Relaxed structures from a DFT study of a neutral Ga atom on Si's site in clean Si(001)-2×1, with its top two layers of Ge

They can include metastable forms and reference structures, such as a clean host or a free molecule. Learned potentials proposed many of the starting structures, and made any amorphous part.

A slab (GaGe32H32Si191, net moment 1 μB), relaxed in r2SCAN+rVV10 with the first 64 atoms held:
256
Lattice="15.3748 0 0 0 15.3748 0 0 0 32.5" pbc="T T F"
H 1.133 1.922 6
H 2.711 1.922 6
H 4.977 1.922 6
H 6.554 1.922 6
H 8.82 1.922 6
H 10.398 1.922 6
H 12.664 1.922 6
H 14.242 1.922 6
H 1.133 5.766 6
H 2.711 5.766 6
H 4.977 5.766 6
H 6.554 5.766 6
H 8.82 5.766 6
H 10.398 5.766 6
H 12.664 5.766 6
H 14.242 5.766 6
H 1.133 9.609 6
H 2.711 9.609 6
H 4.977 9.609 6
H 6.554 9.609 6
H 8.82 9.609 6
H 10.398 9.609 6
H 12.664 9.609 6
H 14.242 9.609 6
H 1.133 13.453 6
H 2.711 13.453 6
H 4.977 13.453 6
H 6.554 13.453 6
H 8.82 13.453 6
H 10.398 13.453 6
H 12.664 13.453 6
H 14.242 13.453 6
Si 0 1.922 6.968
Si 3.844 1.922 6.968
Si 7.687 1.922 6.968
Si 11.531 1.922 6.968
Si 0 5.766 6.968
Si 3.844 5.766 6.968
Si 7.687 5.766 6.968
Si 11.531 5.766 6.968
Si 0 9.609 6.968
Si 3.844 9.609 6.968
Si 7.687 9.609 6.968
Si 11.531 9.609 6.968
Si 0 13.453 6.968
Si 3.844 13.453 6.968
Si 7.687 13.453 6.968
Si 11.531 13.453 6.968
Si 0 0 8.327
Si 3.844 0 8.327
Si 7.687 0 8.327
Si 11.531 0 8.327
Si 0 3.844 8.327
Si 3.844 3.844 8.327
Si 7.687 3.844 8.327
Si 11.531 3.844 8.327
Si 0 7.687 8.327
Si 3.844 7.687 8.327
Si 7.687 7.687 8.327
Si 11.531 7.687 8.327
Si 0 11.531 8.327
Si 3.844 11.531 8.327
Si 7.687 11.531 8.327
Si 11.531 11.531 8.327
Si 1.922 0 9.682
Si 5.766 0 9.686
Si 9.609 0 9.682
Si 13.453 0.001 9.686
Si 1.922 3.844 9.682
Si 5.765 3.844 9.686
Si 9.609 3.844 9.682
Si 13.453 3.844 9.687
Si 1.922 7.687 9.682
Si 5.766 7.687 9.686
Si 9.609 7.687 9.682
Si 13.453 7.687 9.687
Si 1.922 11.531 9.682
Si 5.765 11.531 9.686
Si 9.609 11.531 9.682
Si 13.453 11.53 9.686
Si 1.922 1.922 11.038
Si 5.766 1.922 11.046
Si 9.609 1.922 11.038
Si 13.453 1.922 11.048
Si 1.922 5.766 11.039
Si 5.766 5.766 11.047
Si 9.609 5.766 11.039
Si 13.453 5.766 11.047
Si 1.922 9.609 11.038
Si 5.766 9.609 11.046
Si 9.609 9.609 11.038
Si 13.453 9.609 11.048
Si 1.922 13.453 11.039
Si 5.766 13.453 11.046
Si 9.61 13.453 11.039
Si 13.453 13.453 11.044
Si 0.006 1.922 12.402
Si 3.839 1.923 12.401
Si 7.692 1.923 12.401
Si 11.526 1.923 12.402
Si 0.005 5.765 12.402
Si 3.839 5.766 12.402
Si 7.692 5.765 12.402
Si 11.526 5.766 12.402
Si 0.005 9.608 12.402
Si 3.839 9.608 12.401
Si 7.692 9.609 12.401
Si 11.526 9.609 12.402
Si 0.003 13.452 12.4
Si 3.839 13.454 12.401
Si 7.692 13.452 12.401
Si 11.528 13.454 12.4
Si 0.003 -0.001 13.758
Si 3.834 0.001 13.76
Si 7.693 0 13.758
Si 11.522 0 13.76
Si 0.011 3.844 13.762
Si 3.838 3.844 13.76
Si 7.697 3.843 13.762
Si 11.525 3.845 13.762
Si 0.006 7.686 13.762
Si 3.834 7.688 13.762
Si 7.693 7.687 13.761
Si 11.521 7.688 13.762
Si 0.009 11.531 13.76
Si 3.838 11.531 13.758
Si 7.697 11.53 13.76
Si 11.528 11.532 13.758
Si 5.764 0.003 15.103
Si 9.606 -0.001 15.133
Si 13.45 0.004 15.104
Si 1.926 3.844 15.137
Si 5.767 3.845 15.104
Si 9.611 3.845 15.137
Si 13.455 3.845 15.104
Si 1.92 7.686 15.138
Si 5.764 7.687 15.104
Si 9.605 7.687 15.137
Si 13.451 7.687 15.104
Si 1.925 11.532 15.133
Si 5.767 11.529 15.103
Si 9.614 11.534 15.131
Si 13.456 11.527 15.104
Si 1.917 15.372 15.131
Si 13.453 13.453 16.449
Si 1.917 1.917 16.496
Si 5.765 1.923 16.458
Si 9.609 1.92 16.498
Si 13.45 1.926 16.46
Si 1.927 5.765 16.507
Si 5.766 5.766 16.458
Si 9.604 5.766 16.507
Si 13.453 5.766 16.457
Si 1.922 9.612 16.498
Si 5.766 9.608 16.458
Si 9.614 9.614 16.496
Si 13.456 9.606 16.461
Si 1.925 13.453 16.501
Si 5.766 13.453 16.452
Si 9.606 13.453 16.501
Si 3.859 1.915 17.831
Si 7.668 1.929 17.836
Si 11.549 1.924 17.842
Si 15.35 1.929 17.839
Si 3.872 5.766 17.846
Si 7.659 5.765 17.846
Si 11.553 5.767 17.837
Si 15.353 5.764 17.838
Si 3.863 9.602 17.836
Si 7.672 9.616 17.831
Si 11.556 9.602 17.839
Si 15.357 9.607 17.843
Si 15.351 13.449 17.83
Si 3.873 13.455 17.839
Si 7.658 13.451 17.839
Si 11.555 13.456 17.83
Si 3.894 0 19.206
Si 7.654 0.004 19.19
Si 3.869 3.831 19.19
Si 7.626 3.84 19.209
Si 11.541 3.849 19.201
Si 15.327 3.85 19.206
Si 3.905 7.691 19.209
Si 7.662 7.701 19.19
Si 11.579 7.681 19.206
Si 15.366 7.682 19.201
Si 3.877 11.528 19.19
Si 7.637 11.531 19.206
Si 11.559 11.533 19.182
Si 15.331 11.534 19.198
Si 11.574 15.372 19.198
Si 15.346 15.373 19.182
Si 9.61 0.004 20.473
Si 1.915 3.853 20.485
Si 9.584 3.865 20.497
Si 1.948 7.666 20.498
Si 9.616 7.679 20.485
Si 1.921 11.528 20.473
Si 9.607 11.535 20.471
Si 1.924 15.371 20.471
Si 5.786 0.003 20.644
Si 5.733 3.828 20.624
Si 13.426 3.846 20.627
Si 5.798 7.703 20.624
Si 13.48 7.685 20.627
Si 5.745 11.529 20.644
Si 13.434 11.534 20.621
Si 13.471 15.371 20.621
Si 1.913 1.919 21.795
Si 9.599 1.925 21.804
Si 1.932 9.607 21.804
Si 9.619 9.612 21.796
Si 1.922 13.45 21.805
Si 9.608 13.456 21.805
Si 1.924 5.751 21.864
Si 9.607 5.78 21.861
Si 5.755 1.928 22.026
Si 13.443 1.918 21.998
Ga 5.765 5.766 22.05
Si 13.453 5.765 22.014
Si 5.776 9.603 22.027
Si 13.463 9.613 21.998
Si 5.765 13.453 22.023
Si 13.453 13.453 22.008
Ge 3.756 1.834 23.347
Ge 11.465 1.809 23.333
Ge 0.044 2.039 23.335
Ge 11.488 9.49 23.336
Ge 0.067 9.72 23.332
Ge 7.775 9.698 23.347
Ge 0.057 13.302 23.35
Ge 11.474 13.601 23.349
Ge 7.744 2.064 23.361
Ge 0.032 5.604 23.365
Ge 7.748 5.613 23.431
Ge 3.784 5.92 23.434
Ge 11.497 5.924 23.364
Ge 3.787 9.468 23.362
Ge 7.748 13.299 23.353
Ge 3.783 13.607 23.354
Ge 2.779 3.882 24.242
Ge 10.568 3.866 24.228
Ge 0.961 7.663 24.227
Ge 8.754 7.65 24.243
Ge 2.846 11.538 24.193
Ge 10.55 11.54 24.196
Ge 0.98 15.364 24.195
Ge 8.686 15.369 24.194
Ge 11.041 0.022 25.045
Ge 0.491 11.507 25.045
Ge 3.334 0.029 25.054
Ge 0.419 3.806 25.066
Ge 8.246 3.816 25.113
Ge 3.283 7.716 25.112
Ge 11.114 7.722 25.066
Ge 8.197 11.503 25.055

A slab (GaGe32H32Si191, net moment 1 μB), relaxed in r2SCAN+rVV10 with the first 64 atoms held:
256
Lattice="15.3748 0 0 0 15.3748 0 0 0 32.5" pbc="T T F"
H 1.133 1.922 6
H 2.711 1.922 6
H 4.977 1.922 6
H 6.554 1.922 6
H 8.82 1.922 6
H 10.398 1.922 6
H 12.664 1.922 6
H 14.242 1.922 6
H 1.133 5.766 6
H 2.711 5.766 6
H 4.977 5.766 6
H 6.554 5.766 6
H 8.82 5.766 6
H 10.398 5.766 6
H 12.664 5.766 6
H 14.242 5.766 6
H 1.133 9.609 6
H 2.711 9.609 6
H 4.977 9.609 6
H 6.554 9.609 6
H 8.82 9.609 6
H 10.398 9.609 6
H 12.664 9.609 6
H 14.242 9.609 6
H 1.133 13.453 6
H 2.711 13.453 6
H 4.977 13.453 6
H 6.554 13.453 6
H 8.82 13.453 6
H 10.398 13.453 6
H 12.664 13.453 6
H 14.242 13.453 6
Si 0 1.922 6.968
Si 3.844 1.922 6.968
Si 7.687 1.922 6.968
Si 11.531 1.922 6.968
Si 0 5.766 6.968
Si 3.844 5.766 6.968
Si 7.687 5.766 6.968
Si 11.531 5.766 6.968
Si 0 9.609 6.968
Si 3.844 9.609 6.968
Si 7.687 9.609 6.968
Si 11.531 9.609 6.968
Si 0 13.453 6.968
Si 3.844 13.453 6.968
Si 7.687 13.453 6.968
Si 11.531 13.453 6.968
Si 0 0 8.327
Si 3.844 0 8.327
Si 7.687 0 8.327
Si 11.531 0 8.327
Si 0 3.844 8.327
Si 3.844 3.844 8.327
Si 7.687 3.844 8.327
Si 11.531 3.844 8.327
Si 0 7.687 8.327
Si 3.844 7.687 8.327
Si 7.687 7.687 8.327
Si 11.531 7.687 8.327
Si 0 11.531 8.327
Si 3.844 11.531 8.327
Si 7.687 11.531 8.327
Si 11.531 11.531 8.327
Si 1.922 0 9.682
Si 5.765 0 9.686
Si 9.609 0 9.682
Si 13.453 0.001 9.686
Si 1.922 3.844 9.682
Si 5.766 3.844 9.686
Si 9.609 3.844 9.682
Si 13.453 3.844 9.687
Si 1.922 7.687 9.682
Si 5.765 7.687 9.686
Si 9.609 7.687 9.682
Si 13.453 7.687 9.687
Si 1.922 11.531 9.682
Si 5.766 11.531 9.686
Si 9.609 11.531 9.682
Si 13.453 11.53 9.686
Si 1.922 1.922 11.038
Si 5.766 1.922 11.047
Si 9.609 1.922 11.038
Si 13.453 1.922 11.048
Si 1.922 5.765 11.039
Si 5.766 5.766 11.047
Si 9.609 5.766 11.039
Si 13.453 5.766 11.047
Si 1.922 9.609 11.038
Si 5.766 9.609 11.047
Si 9.609 9.609 11.038
Si 13.453 9.609 11.048
Si 1.922 13.453 11.039
Si 5.766 13.453 11.046
Si 9.61 13.453 11.039
Si 13.453 13.453 11.044
Si 0.006 1.922 12.402
Si 3.839 1.923 12.401
Si 7.692 1.922 12.401
Si 11.525 1.923 12.402
Si 0.005 5.766 12.402
Si 3.839 5.766 12.402
Si 7.692 5.766 12.402
Si 11.526 5.766 12.402
Si 0.006 9.608 12.402
Si 3.839 9.609 12.401
Si 7.692 9.608 12.401
Si 11.526 9.609 12.402
Si 0.003 13.453 12.4
Si 3.839 13.453 12.401
Si 7.692 13.453 12.401
Si 11.528 13.453 12.4
Si 0.009 -0.001 13.76
Si 3.838 0.001 13.758
Si 7.697 0 13.76
Si 11.528 0 13.758
Si 0.006 3.844 13.761
Si 3.834 3.844 13.762
Si 7.693 3.843 13.76
Si 11.521 3.844 13.762
Si 0.011 7.687 13.762
Si 3.838 7.688 13.76
Si 7.697 7.687 13.762
Si 11.525 7.687 13.761
Si 0.003 11.531 13.758
Si 3.834 11.531 13.76
Si 7.693 11.53 13.758
Si 11.522 11.532 13.76
Si 1.925 0 15.133
Si 5.767 0.002 15.103
Si 13.456 0.004 15.104
Si 1.92 3.846 15.137
Si 5.764 3.845 15.104
Si 9.605 3.844 15.137
Si 13.451 3.845 15.104
Si 1.926 7.687 15.137
Si 5.767 7.687 15.104
Si 9.611 7.686 15.137
Si 13.455 7.686 15.104
Si 1.917 11.534 15.131
Si 5.764 11.529 15.103
Si 9.606 11.532 15.133
Si 13.45 11.527 15.104
Si 9.614 15.372 15.131
Si 13.453 13.453 16.449
Si 1.922 1.92 16.498
Si 5.766 1.923 16.458
Si 9.614 1.916 16.496
Si 13.456 1.926 16.46
Si 1.927 5.766 16.506
Si 5.766 5.766 16.458
Si 9.604 5.765 16.506
Si 13.453 5.766 16.458
Si 1.917 9.615 16.496
Si 5.765 9.608 16.458
Si 9.61 9.611 16.498
Si 13.45 9.605 16.46
Si 1.925 13.454 16.5
Si 5.766 13.453 16.452
Si 9.606 13.452 16.5
Si 3.864 1.929 17.835
Si 7.672 1.915 17.831
Si 11.556 1.927 17.839
Si 15.357 1.927 17.842
Si 3.872 5.766 17.846
Si 7.659 5.766 17.845
Si 11.553 5.762 17.838
Si 15.353 5.769 17.837
Si 3.859 9.617 17.831
Si 7.668 9.602 17.836
Si 11.549 9.604 17.843
Si 15.35 9.604 17.839
Si 11.555 13.447 17.83
Si 3.873 13.452 17.839
Si 7.658 13.454 17.839
Si 15.351 13.459 17.83
Si 3.877 0.004 19.19
Si 7.638 -0.001 19.206
Si 15.331 0.001 19.198
Si 3.904 3.841 19.209
Si 7.662 3.83 19.189
Si 11.579 3.847 19.206
Si 15.365 3.852 19.2
Si 3.869 7.701 19.189
Si 7.627 7.69 19.209
Si 11.54 7.678 19.201
Si 15.327 7.684 19.206
Si 3.894 11.532 19.206
Si 7.654 11.527 19.19
Si 11.575 11.531 19.197
Si 15.347 11.537 19.182
Si 11.56 15.369 19.182
Si 1.921 0.008 20.473
Si 9.616 3.848 20.485
Si 1.947 3.87 20.497
Si 1.915 7.683 20.484
Si 9.584 7.661 20.498
Si 1.924 11.541 20.471
Si 9.611 11.524 20.473
Si 9.607 15.366 20.472
Si 5.745 0.002 20.644
Si 5.798 3.828 20.623
Si 13.48 3.847 20.627
Si 5.734 7.703 20.623
Si 13.426 7.684 20.627
Si 5.786 11.529 20.644
Si 13.472 11.535 20.621
Si 13.435 15.371 20.622
Si 1.932 1.93 21.803
Si 9.618 1.915 21.794
Si 1.913 9.617 21.794
Si 9.598 9.602 21.803
Si 9.609 13.445 21.807
Si 1.922 13.461 21.806
Si 9.606 5.745 21.864
Si 1.925 5.786 21.862
Si 5.777 1.928 22.026
Si 13.463 1.918 21.997
Ga 5.766 5.766 22.048
Si 13.453 5.765 22.015
Si 5.754 9.603 22.027
Si 13.443 9.613 21.997
Si 5.766 13.453 22.023
Si 13.453 13.453 22.009
Ge 0.067 1.809 23.332
Ge 7.775 1.832 23.345
Ge 11.487 2.04 23.333
Ge 0.044 9.49 23.334
Ge 3.755 9.699 23.346
Ge 11.464 9.721 23.331
Ge 3.787 2.064 23.359
Ge 3.785 5.614 23.434
Ge 11.498 5.605 23.367
Ge 0.034 5.923 23.365
Ge 7.746 5.918 23.435
Ge 7.745 9.467 23.36
Ge 3.784 13.3 23.355
Ge 11.475 13.303 23.352
Ge 0.057 13.601 23.351
Ge 7.748 13.606 23.356
Ge 0.965 3.864 24.228
Ge 8.751 3.881 24.243
Ge 2.777 7.65 24.243
Ge 10.569 7.665 24.226
Ge 0.98 11.538 24.196
Ge 8.685 11.536 24.193
Ge 2.846 15.37 24.193
Ge 10.551 15.366 24.195
Ge 0.491 0.023 25.045
Ge 11.041 11.507 25.045
Ge 8.198 0.03 25.054
Ge 3.289 3.815 25.112
Ge 11.111 3.806 25.066
Ge 0.417 7.723 25.066
Ge 8.248 7.717 25.112
Ge 3.333 11.502 25.055

A slab (GaGe32H32Si191, net moment 1 μB), relaxed in r2SCAN+rVV10 with the first 64 atoms held:
256
Lattice="15.3748 0 0 0 15.3748 0 0 0 32.5" pbc="T T F"
H 1.133 1.922 6
H 2.711 1.922 6
H 4.977 1.922 6
H 6.554 1.922 6
H 8.82 1.922 6
H 10.398 1.922 6
H 12.664 1.922 6
H 14.242 1.922 6
H 1.133 5.766 6
H 2.711 5.766 6
H 4.977 5.766 6
H 6.554 5.766 6
H 8.82 5.766 6
H 10.398 5.766 6
H 12.664 5.766 6
H 14.242 5.766 6
H 1.133 9.609 6
H 2.711 9.609 6
H 4.977 9.609 6
H 6.554 9.609 6
H 8.82 9.609 6
H 10.398 9.609 6
H 12.664 9.609 6
H 14.242 9.609 6
H 1.133 13.453 6
H 2.711 13.453 6
H 4.977 13.453 6
H 6.554 13.453 6
H 8.82 13.453 6
H 10.398 13.453 6
H 12.664 13.453 6
H 14.242 13.453 6
Si 0 1.922 6.968
Si 3.844 1.922 6.968
Si 7.687 1.922 6.968
Si 11.531 1.922 6.968
Si 0 5.766 6.968
Si 3.844 5.766 6.968
Si 7.687 5.766 6.968
Si 11.531 5.766 6.968
Si 0 9.609 6.968
Si 3.844 9.609 6.968
Si 7.687 9.609 6.968
Si 11.531 9.609 6.968
Si 0 13.453 6.968
Si 3.844 13.453 6.968
Si 7.687 13.453 6.968
Si 11.531 13.453 6.968
Si 0 0 8.327
Si 3.844 0 8.327
Si 7.687 0 8.327
Si 11.531 0 8.327
Si 0 3.844 8.327
Si 3.844 3.844 8.327
Si 7.687 3.844 8.327
Si 11.531 3.844 8.327
Si 0 7.687 8.327
Si 3.844 7.687 8.327
Si 7.687 7.687 8.327
Si 11.531 7.687 8.327
Si 0 11.531 8.327
Si 3.844 11.531 8.327
Si 7.687 11.531 8.327
Si 11.531 11.531 8.327
Si 1.922 0 9.683
Si 5.766 0 9.687
Si 9.609 0 9.682
Si 13.453 0 9.687
Si 1.922 3.845 9.682
Si 5.765 3.845 9.687
Si 9.609 3.844 9.682
Si 13.453 3.844 9.687
Si 1.922 7.686 9.681
Si 5.766 7.687 9.686
Si 9.609 7.687 9.682
Si 13.453 7.687 9.686
Si 1.922 11.53 9.682
Si 5.765 11.531 9.687
Si 9.609 11.531 9.682
Si 13.453 11.531 9.687
Si 1.922 1.923 11.037
Si 5.766 1.923 11.047
Si 9.609 1.923 11.038
Si 13.452 1.923 11.047
Si 1.922 5.766 11.04
Si 5.766 5.766 11.048
Si 9.609 5.766 11.039
Si 13.452 5.766 11.048
Si 1.922 9.607 11.036
Si 5.766 9.609 11.046
Si 9.609 9.608 11.038
Si 13.452 9.609 11.046
Si 1.922 13.451 11.039
Si 5.766 13.453 11.048
Si 9.609 13.453 11.038
Si 13.452 13.453 11.048
Si 0.005 1.924 12.399
Si 3.839 1.924 12.4
Si 7.693 1.923 12.401
Si 11.526 1.924 12.402
Si 0.005 5.766 12.403
Si 3.839 5.768 12.403
Si 7.693 5.765 12.402
Si 11.525 5.767 12.403
Si 0.005 9.607 12.399
Si 3.839 9.607 12.398
Si 7.693 9.607 12.401
Si 11.526 9.608 12.401
Si 0.005 13.453 12.402
Si 3.839 13.452 12.402
Si 7.693 13.452 12.402
Si 11.525 13.453 12.402
Si 0.006 0.003 13.757
Si 3.83 0.002 13.758
Si 7.693 0 13.759
Si 11.52 0.002 13.76
Si 0.008 3.844 13.762
Si 3.839 3.846 13.761
Si 7.699 3.844 13.762
Si 11.524 3.845 13.762
Si 0.004 7.688 13.762
Si 3.835 7.689 13.763
Si 7.694 7.687 13.762
Si 11.52 7.688 13.763
Si 0.011 11.527 13.757
Si 3.841 11.526 13.758
Si 7.699 11.528 13.76
Si 11.525 11.53 13.759
Si 1.917 0.006 15.136
Si 9.605 0.002 15.136
Si 13.451 0.006 15.098
Si 1.925 3.847 15.135
Si 5.769 3.844 15.104
Si 9.612 3.846 15.14
Si 13.454 3.847 15.105
Si 1.919 7.691 15.136
Si 5.765 7.686 15.106
Si 9.606 7.686 15.141
Si 13.449 7.688 15.106
Si 1.927 11.531 15.13
Si 5.771 11.519 15.102
Si 9.613 11.526 15.137
Si 13.456 11.528 15.098
Si 5.76 15.372 15.096
Si 5.763 1.917 16.449
Si 5.759 13.445 16.441
Si 13.461 13.455 16.44
Si 1.917 1.929 16.505
Si 9.607 1.924 16.505
Si 13.445 1.925 16.457
Si 1.921 5.769 16.501
Si 5.769 5.765 16.458
Si 9.61 5.766 16.51
Si 13.448 5.768 16.46
Si 1.925 9.614 16.501
Si 5.78 9.602 16.468
Si 9.611 9.606 16.51
Si 13.45 9.61 16.458
Si 1.923 13.454 16.493
Si 9.609 13.451 16.496
Si 3.869 1.919 17.834
Si 7.656 1.918 17.835
Si 11.55 1.93 17.846
Si 15.342 1.941 17.839
Si 3.868 5.767 17.836
Si 7.663 5.76 17.846
Si 11.554 5.77 17.849
Si 15.35 5.775 17.837
Si 3.874 9.606 17.836
Si 11.555 9.603 17.849
Si 15.351 9.626 17.834
Si 3.866 13.45 17.83
Si 7.653 13.436 17.819
Si 11.566 13.458 17.817
Si 15.354 13.458 17.827
Si 7.677 9.593 17.864
Si 15.352 0.008 19.178
Si 3.863 3.843 19.19
Si 7.633 3.836 19.2
Si 11.529 3.851 19.213
Si 15.308 3.863 19.207
Si 3.9 7.686 19.198
Si 7.697 7.662 19.232
Si 11.576 7.683 19.222
Si 15.356 7.704 19.186
Si 3.872 11.53 19.19
Si 7.645 11.531 19.203
Si 11.567 11.546 19.18
Si 15.328 11.545 19.2
Si 3.889 15.369 19.192
Si 7.651 15.353 19.169
Si 11.583 15.368 19.186
Si 9.609 15.319 20.443
Si 1.929 0.005 20.472
Si 1.903 3.843 20.472
Si 9.568 3.828 20.499
Si 1.937 7.698 20.472
Si 9.647 7.656 20.546
Si 1.915 11.532 20.477
Si 9.617 11.545 20.469
Si 13.479 0.013 20.614
Si 5.741 3.843 20.629
Si 13.413 3.876 20.645
Si 5.791 7.689 20.632
Si 13.486 7.715 20.628
Si 5.748 11.527 20.63
Si 13.434 11.555 20.629
Si 5.782 15.36 20.618
Si 9.616 1.866 21.723
Si 1.914 1.924 21.812
Si 1.917 5.77 21.791
Si 1.927 9.614 21.818
Si 9.617 9.626 21.768
Si 9.617 13.444 21.832
Si 1.923 13.458 21.802
Si 5.736 1.911 21.989
Si 13.457 1.935 21.989
Ga 9.628 5.686 21.994
Si 5.711 5.768 22.013
Si 13.482 5.813 22.029
Si 5.772 9.606 22.011
Si 13.454 9.638 22.009
Si 5.762 13.447 22.012
Si 13.457 13.481 22.009
Ge 7.75 1.929 23.259
Ge 11.442 1.854 23.253
Ge 0.082 5.654 23.343
Ge 3.749 5.902 23.347
Ge 11.456 9.576 23.32
Ge 7.779 9.712 23.298
Ge 0.062 13.338 23.345
Ge 3.783 13.585 23.348
Ge 3.779 1.78 23.359
Ge 0.043 2.073 23.355
Ge 3.799 9.471 23.361
Ge 0.054 9.766 23.359
Ge 7.734 13.273 23.368
Ge 11.496 13.686 23.378
Ge 7.565 5.715 23.491
Ge 11.636 6.107 23.514
Ge 10.797 4.005 24.143
Ge 0.971 0.02 24.19
Ge 2.855 3.838 24.189
Ge 0.984 7.713 24.193
Ge 8.635 7.671 24.248
Ge 2.871 11.526 24.191
Ge 10.549 11.629 24.182
Ge 8.691 15.311 24.209
Ge 8.391 3.805 24.679
Ge 11.056 0.129 25.043
Ge 0.493 3.864 25.038
Ge 3.344 7.686 25.048
Ge 8.189 11.476 25.035
Ge 0.508 11.554 25.041
Ge 3.335 15.367 25.044
Ge 11.015 7.877 25.118
